Relaxed crystal structures

LiMgGe (F-43m), relaxed in PBEsol:
{"group": "F-43m", "cell": {"a": 6.257}, "sites": [["Mg", "4a", 0, 0, 0], ["Li", "4b", 0.5, 0.5, 0.5], ["Ge", "4c", 0.25, 0.25, 0.25]]}

PtGaGe (F-43m), relaxed in PBEsol:
{"group": "F-43m", "cell": {"a": 5.954}, "sites": [["Ga", "4a", 0, 0, 0], ["Ge", "4b", 0.5, 0.5, 0.5], ["Pt", "4c", 0.25, 0.25, 0.25]]}

NiGaGe (F-43m), relaxed in PBEsol:
{"group": "F-43m", "cell": {"a": 5.623}, "sites": [["Ga", "4a", 0, 0, 0], ["Ge", "4b", 0.5, 0.5, 0.5], ["Ni", "4c", 0.25, 0.25, 0.25]]}
